Relaxed structures from a DFT study of these cases:
- a Ge dangling bond (backed by two Ge and one O) with P in place of the Ge near the interface of SiO2 on Ge(001)
- a Ge dangling bond (backed by two Ge and one O) near the interface of SiO2 on Ge(001)

They can include metastable forms and reference structures, such as a clean host or a free molecule. Learned potentials proposed many of the starting structures, and made any amorphous part.

A periodic cell (Ge95H3O71PSi30, charge +2), relaxed in r2SCAN:
200
Lattice="11.3532 0 0 0 11.3532 0 -0.0758 -0.4005 28.642" pbc="T T T"
O 11.316 5.683 0.38
O 5.632 11.197 0.377
Ge 9.833 10.109 0.637
Ge 6.919 6.86 0.819
Ge 10.261 4.36 0.899
Ge 3.64 3.675 1.049
Ge 6.685 1.096 1.054
Ge 1.994 1.833 1.105
Ge 1.129 6.781 1.131
Ge 4.498 10.024 1.053
Ge 11.167 8.563 2.15
Ge 8.42 5.452 2.164
Ge 0.044 2.72 2.304
Ge 5.636 8.319 2.333
Ge 8.432 11.255 2.273
Ge 5.449 2.708 2.368
Ge 2.696 5.453 2.421
Ge 2.844 11.274 2.37
Ge 9.811 7.007 3.58
Ge 1.318 9.82 3.647
Ge 9.881 1.309 3.663
Ge 7.01 4.094 3.662
Ge 4.17 6.919 3.717
Ge 7.088 9.759 3.719
Ge 4.21 1.25 3.88
Ge 1.312 4.101 3.878
Ge 8.435 2.693 5.097
Ge 5.618 5.517 5.115
Ge 11.207 5.599 5.108
Ge 8.465 8.34 5.131
Ge 2.725 8.371 5.082
Ge 11.279 11.225 5.099
Ge 2.758 2.672 5.235
Ge 5.655 11.158 5.176
Ge 9.819 4.149 6.522
Ge 7.018 6.941 6.536
Ge 1.317 6.965 6.543
Ge 4.157 9.761 6.53
Ge 9.878 9.779 6.531
Ge 1.313 1.257 6.579
Ge 7.05 1.259 6.566
Ge 4.205 4.112 6.572
Ge 11.249 2.72 7.929
Ge 2.755 5.53 7.95
Ge 5.58 8.343 7.932
Ge 5.604 2.675 7.981
Ge 8.413 5.529 7.968
Ge 11.273 8.378 7.985
Ge 2.742 11.182 7.956
Ge 8.456 11.178 7.963
Ge 9.861 1.284 9.341
Ge 4.152 1.244 9.383
Ge 1.333 4.101 9.371
Ge 7.019 4.104 9.393
Ge 4.18 6.94 9.367
Ge 9.837 6.939 9.394
Ge 1.339 9.793 9.405
Ge 6.994 9.751 9.358
Ge 11.262 -0.101 10.78
Ge 2.718 2.652 10.81
Ge 8.443 2.661 10.768
Ge 5.585 5.516 10.792
Ge 11.283 5.523 10.792
Ge 8.389 8.343 10.811
Ge 2.776 8.361 10.774
Ge 5.574 11.161 10.775
Ge 9.814 9.836 12.15
Ge 7.013 1.23 12.154
Ge 9.874 4.048 12.185
Ge 4.162 4.085 12.181
Ge 1.362 6.965 12.177
Ge 4.169 9.759 12.233
Ge 1.29 1.256 12.298
Ge 6.973 6.915 12.268
Ge 11.281 8.466 13.49
Ge 8.365 -0.171 13.636
Ge 5.599 2.619 13.551
Ge 2.763 5.507 13.579
Ge 8.482 5.457 13.581
Ge 11.234 2.714 13.749
Ge 5.531 8.334 13.707
Ge 2.715 11.136 13.663
Ge 9.938 6.954 14.814
Ge 4.124 1.277 14.994
Ge 7.011 4.043 14.988
Ge 1.318 4.207 15.087
Ge 4.081 6.922 15.108
Ge 1.319 9.72 15.111
Ge 7.027 9.708 15.117
Ge 9.797 1.179 15.164
Ge 0.349 6.139 16.246
Ge 3.008 2.98 16.31
Ge 8.732 8.399 16.295
Ge 5.523 -0.16 16.375
P 8.092 2.388 16.362
Ge 5.434 5.304 16.377
Ge 2.196 7.825 16.396
Ge 11.019 10.857 16.565
O 4.266 4.088 16.899
O 9.969 9.487 16.904
O 6.883 1.403 17.08
O 2.423 2.306 17.842
O 6.34 5.741 17.841
O 10.802 5.946 17.767
O 8.275 7.572 17.769
H 2.526 8.188 17.842
O 8.463 2.868 17.862
O 4.807 10.674 17.907
O 5.765 8.24 18.094
O -0.026 -0.01 18.242
Si 6.904 7.127 18.474
Si 7.162 2.138 18.645
O 1.308 4.524 18.734
O 6.031 3.154 19.018
Si 5.239 9.488 18.971
Si 2.24 3.273 19.127
Si 0.151 5.563 19.177
O 8.986 10.61 19.305
O 3.63 3.916 19.609
Si 10.588 10.753 19.571
O 7.359 1.124 19.817
O 0.804 6.891 19.834
O 4.067 8.978 19.931
O 11.055 9.261 19.935
O 6.449 10.044 19.854
O 10.433 4.863 20.14
O 7.216 7.086 20.076
Si 5.101 3.808 20.184
Si 7.714 10.933 20.224
O 1.643 2.428 20.358
O 5.591 5.275 20.535
O 10.837 0.417 20.797
Si 0.518 8.179 20.778
O 9.509 2.646 21.246
Si 6.889 5.943 21.198
O 8.086 4.859 21.256
Si 3.425 8.457 21.333
O 1.879 8.907 21.268
Si 9.58 4.267 21.367
O 3.409 6.829 21.442
O 5.15 2.97 21.559
O 1.731 4.602 21.802
O 7.98 10.779 21.782
Si 10.454 1.5 21.935
Si 1.648 2.958 21.897
O 11.112 7.642 22.106
Si 2.728 5.741 22.451
O 0.376 2.251 22.566
O 4.213 9.143 22.562
O 6.513 6.44 22.691
O 2.909 2.476 22.765
O 10.319 4.626 22.756
Si 4.29 3.299 22.913
O 3.938 4.875 23.105
Si 8.236 0.135 23.221
O 9.725 0.743 23.164
O 7.203 1.356 23.413
O 4.885 0.186 23.545
O 1.837 6.609 23.483
Si 0.417 7.408 23.58
Si 4.368 10.05 23.904
Si 5.817 1.305 24.243
O 5.13 2.762 24.154
Si 9.941 5.171 24.231
O 8.359 5.397 24.165
Si 7.084 6.356 24.223
O 0.655 8.862 24.223
O 7.987 10.397 24.372
O 10.752 6.544 24.479
O 7.558 7.841 24.601
O 2.923 10.212 24.587
O 5.505 9.423 24.881
Si 7.1 9.284 25.146
Si 1.653 9.521 25.299
O 10.231 4.141 25.441
O 6.144 5.741 25.41
O 6.096 1.012 25.812
O 8.298 2.444 26.074
O 2.232 8.336 26.237
O 0.812 10.586 26.192
Si 9.203 3.683 26.611
H 9.601 7.909 26.639
O 7.497 9.341 26.722
Si 6.88 2.057 26.778
Si 6.537 4.98 26.812
O 6.01 3.442 26.86
O 8.169 4.912 26.962
Si 8.625 8.519 27.568
Si 2.44 8.342 27.834
Si 0.814 10.854 27.795
O 9.937 3.211 27.963
O 1.679 0.837 28.077
O 5.924 5.746 28.11
O 7.21 1.458 28.225
O 3.945 8.773 28.216
H 3.921 3.624 28.256
O 2.044 6.897 28.402
O 1.46 9.499 28.468
O 10.748 -0.326 28.552
O 8.009 7.448 28.589

A periodic cell (Ge95H3O71PSi30, charge +1, net moment 1 μB), relaxed in r2SCAN:
200
Lattice="11.3532 0 0 0 11.3532 0 -0.0758 -0.4005 28.642" pbc="T T T"
O 11.333 5.689 0.377
O 5.634 11.209 0.372
Ge 9.837 10.111 0.617
Ge 6.918 6.86 0.801
Ge 10.266 4.37 0.883
Ge 6.695 1.105 1.042
Ge 3.65 3.686 1.04
Ge 4.503 10.033 1.041
Ge 2.001 1.841 1.09
Ge 1.137 6.786 1.143
Ge 8.424 5.464 2.163
Ge 11.165 8.574 2.153
Ge 0.048 2.725 2.298
Ge 5.639 8.322 2.328
Ge 8.441 11.255 2.267
Ge 5.459 2.72 2.366
Ge 2.709 5.455 2.43
Ge 2.846 11.285 2.37
Ge 9.811 7.02 3.578
Ge 1.322 9.832 3.644
Ge 9.885 1.319 3.654
Ge 7.018 4.107 3.659
Ge 4.176 6.933 3.718
Ge 7.087 9.768 3.71
Ge 4.215 1.263 3.873
Ge 1.312 4.109 3.874
Ge 8.447 2.71 5.102
Ge 5.627 5.532 5.126
Ge 11.21 5.613 5.118
Ge 2.732 8.389 5.091
Ge 8.469 8.357 5.143
Ge 11.287 11.243 5.108
Ge 2.766 2.688 5.247
Ge 5.66 11.172 5.184
Ge 9.828 4.163 6.532
Ge 1.323 6.984 6.543
Ge 7.026 6.956 6.545
Ge 4.165 9.777 6.538
Ge 9.884 9.802 6.534
Ge 1.322 1.274 6.587
Ge 7.06 1.278 6.56
Ge 4.213 4.13 6.578
Ge 5.623 2.694 7.992
Ge 11.262 2.74 7.955
Ge 2.762 5.554 7.965
Ge 8.427 5.55 7.993
Ge 5.591 8.363 7.955
Ge 11.282 8.399 7.996
Ge 2.754 11.203 7.98
Ge 8.464 11.207 7.977
Ge 4.176 1.269 9.39
Ge 9.865 1.309 9.36
Ge 1.351 4.126 9.388
Ge 7.03 4.123 9.408
Ge 4.186 6.96 9.382
Ge 9.85 6.971 9.409
Ge 1.339 9.816 9.417
Ge 7.006 9.784 9.367
Ge 11.263 -0.081 10.809
Ge 2.758 2.684 10.831
Ge 8.456 2.689 10.807
Ge 5.595 5.536 10.815
Ge 11.293 5.548 10.816
Ge 2.784 8.391 10.796
Ge 8.409 8.392 10.833
Ge 5.594 11.193 10.807
Ge 7.032 1.25 12.191
Ge 4.21 4.093 12.228
Ge 9.892 4.09 12.212
Ge 1.375 6.992 12.196
Ge 4.173 9.792 12.248
Ge 9.803 9.889 12.202
Ge 1.317 1.291 12.281
Ge 6.987 6.958 12.257
Ge 11.285 8.497 13.519
Ge 5.663 2.649 13.634
Ge 2.792 5.534 13.602
Ge 8.445 5.489 13.593
Ge 2.723 -0.17 13.68
Ge 8.387 -0.1 13.731
Ge 11.255 2.703 13.742
Ge 5.551 8.37 13.713
Ge 9.913 6.986 14.814
Ge 4.165 1.27 15.016
Ge 7.17 3.987 15.07
Ge 1.324 4.223 15.068
Ge 4.132 6.936 15.123
Ge 1.307 9.779 15.129
Ge 6.953 9.787 15.14
Ge 9.734 1.387 15.22
Ge 0.351 6.171 16.224
Ge 3.045 3.01 16.29
Ge 5.529 5.28 16.345
Ge 8.685 8.468 16.27
Ge 2.212 7.858 16.375
Ge 5.498 -0.115 16.513
P 8.947 3.249 16.517
Ge 10.962 10.982 16.513
O 9.933 9.58 16.799
O 4.25 4.175 16.882
O 6.598 1.018 17.323
O 2.444 2.327 17.816
O 6.459 5.712 17.803
O 10.838 6.013 17.77
O 8.289 7.66 17.778
H 2.514 8.188 17.834
O 4.56 10.452 17.817
O 8.375 2.744 17.937
O 5.734 8.148 18.116
O 11.27 0.015 18.221
Si 7.053 1.961 18.54
Si 6.942 7.114 18.466
O 1.313 4.528 18.719
Si 5.163 9.423 18.927
O 5.959 3.042 18.97
Si 2.235 3.267 19.113
Si 0.167 5.57 19.168
O 8.955 10.532 19.33
Si 10.553 10.728 19.534
O 3.605 3.885 19.669
O 6.375 10.105 19.722
O 7.408 1.156 19.877
O 0.83 6.867 19.875
O 11.101 9.251 19.873
O 4.068 8.893 19.969
Si 5.119 3.747 20.143
O 10.432 4.864 20.112
O 7.256 7.057 20.071
Si 7.655 10.941 20.185
O 1.585 2.412 20.318
O 5.617 5.228 20.465
O 10.825 0.367 20.779
Si 0.517 8.181 20.769
O 9.544 2.63 21.233
Si 6.894 5.898 21.159
Si 9.591 4.245 21.336
O 8.096 4.829 21.264
O 1.875 8.878 21.313
Si 3.415 8.397 21.356
O 3.387 6.772 21.465
O 5.186 2.971 21.564
O 1.69 4.548 21.815
O 7.864 10.706 21.758
Si 10.446 1.454 21.907
Si 1.628 2.901 21.867
O 11.072 7.671 22.092
Si 2.684 5.688 22.456
O 0.381 2.171 22.564
O 4.204 9.076 22.596
O 2.918 2.417 22.694
O 10.324 4.614 22.735
O 6.489 6.388 22.658
Si 4.28 3.264 22.883
O 9.68 0.685 23.108
O 3.89 4.825 23.125
Si 8.186 0.087 23.164
O 7.183 1.328 23.406
O 1.779 6.569 23.472
O 4.88 0.137 23.557
Si 0.379 7.4 23.556
Si 4.361 10.004 23.914
O 5.089 2.72 24.15
Si 5.801 1.277 24.233
Si 9.923 5.158 24.197
O 8.335 5.349 24.15
Si 7.064 6.318 24.181
O 0.637 8.841 24.228
O 7.96 10.367 24.347
O 10.695 6.553 24.454
O 7.544 7.802 24.567
O 2.917 10.184 24.602
O 5.491 9.381 24.905
Si 7.093 9.245 25.118
Si 1.639 9.498 25.294
O 10.23 4.146 25.426
O 6.128 5.721 25.387
O 6.093 1.005 25.81
O 8.297 2.449 26.066
O 2.21 8.315 26.245
O 0.806 10.57 26.191
Si 9.201 3.692 26.591
H 9.617 7.865 26.641
O 7.51 9.298 26.695
Si 6.879 2.055 26.761
Si 6.532 4.978 26.79
O 6.01 3.439 26.861
O 8.164 4.918 26.951
Si 8.638 8.498 27.55
Si 2.443 8.346 27.835
Si 0.819 10.854 27.788
O 9.94 3.228 27.947
O 1.685 0.839 28.065
O 5.926 5.761 28.086
O 7.218 1.461 28.213
H 3.927 3.644 28.248
O 3.95 8.791 28.199
O 2.07 6.905 28.43
O 1.466 9.504 28.472
O 10.757 -0.318 28.551
O 8.025 7.46 28.61

A periodic cell (Ge95H3O71PSi30, charge +2), relaxed in HSE06:
200
Lattice="11.3532 0 0 0 11.3532 0 -0.0758 -0.4005 28.642" pbc="T T T"
O 11.295 5.696 0.401
O 5.619 11.195 0.392
Ge 9.847 10.106 0.634
Ge 6.91 6.866 0.82
Ge 10.256 4.365 0.908
Ge 6.677 1.091 1.049
Ge 1.988 1.833 1.108
Ge 3.637 3.671 1.053
Ge 1.125 6.783 1.122
Ge 4.495 10.02 1.063
Ge 8.415 5.458 2.165
Ge 11.169 8.563 2.153
Ge 0.039 2.721 2.307
Ge 5.629 8.314 2.345
Ge 8.43 11.251 2.263
Ge 5.445 2.701 2.372
Ge 2.692 5.455 2.416
Ge 2.837 11.271 2.37
Ge 9.806 7.009 3.579
Ge 9.871 1.308 3.659
Ge 7.003 4.094 3.66
Ge 4.16 6.917 3.723
Ge 1.313 9.821 3.652
Ge 7.086 9.758 3.719
Ge 4.203 1.247 3.883
Ge 1.308 4.104 3.877
Ge 8.426 2.692 5.094
Ge 5.609 5.513 5.115
Ge 11.2 5.6 5.106
Ge 8.461 8.34 5.132
Ge 2.715 8.369 5.085
Ge 11.268 11.225 5.098
Ge 2.751 2.672 5.234
Ge 5.65 11.154 5.174
Ge 9.811 4.146 6.518
Ge 7.01 6.938 6.533
Ge 1.308 6.963 6.545
Ge 4.151 9.758 6.528
Ge 9.871 9.779 6.532
Ge 1.304 1.256 6.577
Ge 7.042 1.257 6.564
Ge 4.198 4.109 6.572
Ge 11.239 2.717 7.926
Ge 2.745 5.526 7.948
Ge 5.571 8.338 7.93
Ge 5.596 2.67 7.981
Ge 8.404 5.525 7.965
Ge 11.263 8.375 7.985
Ge 2.733 11.179 7.953
Ge 8.446 11.175 7.962
Ge 9.851 1.28 9.34
Ge 4.142 1.239 9.38
Ge 1.323 4.096 9.368
Ge 7.01 4.099 9.391
Ge 4.172 6.935 9.365
Ge 9.827 6.935 9.391
Ge 6.984 9.748 9.355
Ge 1.33 9.79 9.403
Ge 11.251 -0.106 10.779
Ge 2.705 2.645 10.806
Ge 8.432 2.656 10.768
Ge 5.575 5.509 10.789
Ge 11.272 5.517 10.788
Ge 8.378 8.338 10.806
Ge 2.764 8.355 10.77
Ge 5.561 11.155 10.774
Ge 9.802 9.829 12.146
Ge 7 1.224 12.152
Ge 9.865 4.043 12.182
Ge 4.15 4.077 12.176
Ge 1.351 6.957 12.173
Ge 4.153 9.754 12.229
Ge 1.278 1.253 12.297
Ge 6.964 6.91 12.263
Ge 5.584 2.612 13.548
Ge 11.27 8.456 13.484
Ge 8.354 -0.176 13.632
Ge 2.749 5.497 13.574
Ge 8.472 5.454 13.577
Ge 11.222 2.71 13.747
Ge 5.514 8.326 13.695
Ge 2.698 11.127 13.661
Ge 9.933 6.945 14.814
Ge 4.106 1.27 14.992
Ge 6.996 4.044 14.974
Ge 1.308 4.199 15.086
Ge 4.069 6.913 15.097
Ge 1.299 9.711 15.106
Ge 7.013 9.695 15.102
Ge 9.787 1.175 15.153
Ge 0.345 6.13 16.247
P 8.08 2.392 16.349
Ge 2.994 2.969 16.316
Ge 8.714 8.39 16.284
Ge 5.507 -0.177 16.366
Ge 5.419 5.299 16.37
Ge 2.187 7.818 16.384
Ge 10.996 10.848 16.557
O 4.267 4.067 16.863
O 9.912 9.513 16.887
O 6.891 1.415 17.062
O 8.253 7.541 17.739
O 8.455 2.889 17.834
O 6.308 5.74 17.837
O 10.82 5.941 17.776
H 2.523 8.18 17.829
O 2.42 2.312 17.854
O 4.802 10.657 17.895
O 5.765 8.237 18.103
O -0.032 -0.022 18.226
Si 6.893 7.113 18.47
Si 7.175 2.142 18.629
O 1.304 4.512 18.76
O 6.036 3.131 19.033
Si 5.244 9.489 18.972
Si 2.26 3.278 19.141
Si 0.161 5.566 19.19
O 9.01 10.578 19.328
O 3.651 3.947 19.574
Si 10.608 10.752 19.571
O 7.413 1.122 19.783
O 0.815 6.895 19.84
O 6.46 10.063 19.83
O 4.087 8.982 19.947
O 11.098 9.274 19.943
O 7.22 7.07 20.066
Si 5.103 3.802 20.185
O 10.444 4.879 20.158
Si 7.731 10.933 20.216
O 1.714 2.425 20.388
O 5.617 5.252 20.556
O 10.856 0.438 20.775
Si 0.543 8.182 20.786
Si 6.909 5.941 21.204
O 9.527 2.657 21.252
O 8.108 4.867 21.272
Si 3.448 8.461 21.348
O 1.903 8.904 21.276
Si 9.598 4.275 21.383
O 3.433 6.836 21.468
O 5.1 2.958 21.552
O 1.762 4.6 21.816
O 7.968 10.788 21.776
Si 10.47 1.504 21.925
Si 1.673 2.959 21.922
O 11.136 7.653 22.114
Si 2.748 5.745 22.469
O 0.388 2.253 22.559
O 4.231 9.156 22.572
O 6.537 6.449 22.691
O 2.904 2.487 22.832
O 10.331 4.626 22.774
Si 4.29 3.303 22.93
O 9.74 0.733 23.141
O 3.954 4.879 23.124
Si 8.25 0.133 23.212
O 7.224 1.354 23.42
O 4.898 0.201 23.548
O 1.848 6.607 23.493
Si 0.436 7.413 23.588
Si 4.384 10.067 23.909
O 5.165 2.773 24.147
Si 5.837 1.313 24.243
Si 9.954 5.181 24.243
O 8.376 5.415 24.173
Si 7.097 6.365 24.226
O 0.678 8.866 24.228
O 8.008 10.393 24.357
O 10.769 6.551 24.483
O 7.559 7.849 24.606
O 2.94 10.225 24.589
O 5.525 9.446 24.883
Si 7.117 9.296 25.143
Si 1.673 9.534 25.299
O 6.158 5.747 25.408
O 10.235 4.154 25.456
O 6.107 1.026 25.811
O 8.302 2.454 26.088
O 2.256 8.353 26.236
O 0.828 10.596 26.187
Si 9.205 3.693 26.621
H 9.58 7.866 26.657
O 7.525 9.363 26.712
Si 6.881 2.069 26.781
Si 6.54 4.986 26.811
O 6.013 3.451 26.856
O 8.169 4.919 26.967
Si 8.624 8.522 27.573
Si 2.44 8.344 27.832
Si 0.821 10.861 27.788
O 9.93 3.223 27.974
O 1.673 0.847 28.081
O 5.931 5.747 28.11
O 7.189 1.469 28.229
O 3.941 8.747 28.244
H 3.919 3.618 28.258
O 2.013 6.904 28.382
O 10.754 -0.336 28.54
O 1.472 9.511 28.46
O 7.969 7.502 28.617

A periodic cell (Ge95H3O71PSi30), relaxed in HSE06:
200
Lattice="11.3532 0 0 0 11.3532 0 -0.0758 -0.4005 28.642" pbc="T T T"
O 11.312 5.708 0.397
O 5.629 11.212 0.391
Ge 9.844 10.111 0.64
Ge 6.92 6.869 0.81
Ge 10.263 4.38 0.902
Ge 6.685 1.109 1.055
Ge 1.992 1.842 1.107
Ge 3.64 3.682 1.059
Ge 1.131 6.792 1.148
Ge 4.504 10.038 1.065
Ge 8.42 5.468 2.167
Ge 11.171 8.576 2.165
Ge 0.045 2.736 2.305
Ge 5.641 8.326 2.336
Ge 8.436 11.266 2.27
Ge 5.452 2.717 2.38
Ge 2.699 5.462 2.434
Ge 2.845 11.287 2.377
Ge 9.808 7.022 3.589
Ge 9.882 1.326 3.664
Ge 7.012 4.11 3.668
Ge 4.173 6.934 3.726
Ge 1.321 9.838 3.66
Ge 7.09 9.771 3.724
Ge 4.208 1.263 3.891
Ge 1.311 4.113 3.889
Ge 8.441 2.713 5.102
Ge 5.622 5.534 5.124
Ge 11.206 5.615 5.117
Ge 2.729 8.389 5.092
Ge 8.466 8.358 5.143
Ge 11.279 11.246 5.108
Ge 2.76 2.688 5.249
Ge 5.658 11.171 5.184
Ge 9.821 4.167 6.537
Ge 1.318 6.985 6.548
Ge 7.019 6.958 6.55
Ge 4.159 9.777 6.544
Ge 9.878 9.803 6.541
Ge 1.313 1.275 6.594
Ge 7.055 1.28 6.565
Ge 4.209 4.131 6.582
Ge 11.254 2.741 7.949
Ge 5.582 8.361 7.949
Ge 5.615 2.694 7.986
Ge 2.755 5.552 7.957
Ge 8.417 5.551 7.987
Ge 11.275 8.399 7.99
Ge 2.744 11.202 7.973
Ge 8.456 11.207 7.971
Ge 4.167 1.267 9.387
Ge 9.856 1.309 9.359
Ge 1.343 4.126 9.387
Ge 7.023 4.122 9.409
Ge 4.177 6.958 9.381
Ge 9.843 6.97 9.407
Ge 1.331 9.814 9.417
Ge 6.996 9.783 9.366
Ge 11.253 -0.082 10.797
Ge 2.75 2.682 10.816
Ge 8.444 2.685 10.797
Ge 5.585 5.533 10.804
Ge 11.283 5.545 10.803
Ge 2.773 8.387 10.785
Ge 8.399 8.391 10.818
Ge 5.58 11.19 10.793
Ge 7.016 1.245 12.186
Ge 4.198 4.088 12.22
Ge 9.88 4.087 12.205
Ge 1.363 6.987 12.191
Ge 6.979 6.958 12.246
Ge 4.159 9.79 12.242
Ge 9.794 9.885 12.195
Ge 1.308 1.29 12.272
Ge 11.272 8.489 13.499
Ge 5.647 2.643 13.618
Ge 2.776 5.525 13.583
Ge 8.435 5.49 13.573
Ge 2.706 -0.175 13.667
Ge 8.37 -0.108 13.712
Ge 11.245 2.699 13.724
Ge 5.537 8.364 13.691
Ge 9.903 6.983 14.808
Ge 4.148 1.263 15.011
Ge 7.154 3.991 15.047
Ge 1.314 4.215 15.06
Ge 4.121 6.926 15.099
Ge 1.284 9.774 15.113
Ge 6.934 9.778 15.128
Ge 9.725 1.376 15.194
Ge 0.346 6.162 16.208
Ge 8.665 8.463 16.247
Ge 3.03 3.003 16.279
Ge 5.508 5.274 16.327
Ge 2.2 7.85 16.342
Ge 5.487 -0.119 16.503
P 8.934 3.24 16.462
Ge 10.936 10.97 16.495
O 9.876 9.601 16.793
O 4.242 4.16 16.855
O 6.584 1.01 17.317
O 8.262 7.627 17.739
O 2.438 2.337 17.817
O 6.405 5.719 17.8
O 10.867 6.013 17.775
H 2.503 8.18 17.803
O 4.563 10.458 17.823
O 8.365 2.747 17.889
O 5.733 8.162 18.128
O 11.251 0.001 18.203
Si 7.07 1.954 18.513
Si 6.924 7.107 18.451
O 1.336 4.538 18.745
Si 5.165 9.436 18.933
O 5.979 3.018 18.99
Si 2.257 3.274 19.115
Si 0.188 5.581 19.172
O 8.97 10.482 19.367
Si 10.564 10.725 19.531
O 3.633 3.887 19.657
O 6.375 10.123 19.727
O 7.466 1.148 19.838
O 0.842 6.879 19.886
O 11.145 9.269 19.893
O 4.082 8.904 19.987
Si 5.136 3.729 20.149
O 10.461 4.879 20.127
O 7.25 7.047 20.055
Si 7.667 10.939 20.182
O 1.627 2.416 20.329
O 5.646 5.198 20.493
O 10.83 0.39 20.757
Si 0.543 8.188 20.783
O 9.56 2.65 21.236
Si 6.915 5.901 21.16
Si 9.618 4.262 21.344
O 8.131 4.855 21.272
O 1.9 8.876 21.334
Si 3.439 8.403 21.372
O 3.412 6.778 21.489
O 5.168 2.95 21.568
O 1.717 4.548 21.826
O 7.849 10.727 21.761
Si 10.456 1.464 21.892
Si 1.646 2.904 21.874
O 11.099 7.682 22.108
Si 2.705 5.688 22.468
O 0.391 2.173 22.553
O 4.226 9.083 22.61
O 2.916 2.419 22.727
O 10.342 4.617 22.75
O 6.518 6.4 22.657
Si 4.283 3.259 22.893
O 9.687 0.691 23.087
O 3.906 4.821 23.135
Si 8.194 0.097 23.161
O 7.197 1.335 23.423
O 1.797 6.564 23.481
O 4.894 0.145 23.57
Si 0.403 7.402 23.569
Si 4.381 10.011 23.925
Si 5.814 1.283 24.247
O 5.1 2.721 24.153
Si 9.94 5.164 24.209
O 8.357 5.37 24.153
Si 7.085 6.333 24.182
O 0.665 8.838 24.243
O 7.981 10.374 24.34
O 10.722 6.552 24.463
O 7.558 7.817 24.562
O 2.938 10.187 24.609
O 5.518 9.395 24.91
Si 7.118 9.257 25.122
Si 1.662 9.505 25.308
O 10.233 4.148 25.435
O 6.15 5.739 25.386
O 6.101 1.02 25.82
O 8.304 2.453 26.087
O 0.827 10.581 26.192
O 2.236 8.328 26.256
Si 9.207 3.697 26.605
H 9.627 7.872 26.661
O 7.542 9.317 26.69
Si 6.881 2.071 26.776
O 6.015 3.456 26.846
Si 6.542 4.991 26.791
O 8.17 4.924 26.946
Si 8.651 8.511 27.568
Si 2.445 8.35 27.849
Si 0.821 10.86 27.791
O 9.939 3.246 27.961
O 1.674 0.847 28.078
O 5.939 5.761 28.089
O 7.193 1.484 28.229
O 3.945 8.782 28.233
H 3.921 3.635 28.264
O 2.048 6.913 28.424
O 10.751 -0.333 28.533
O 1.47 9.513 28.471
O 8.007 7.472 28.601
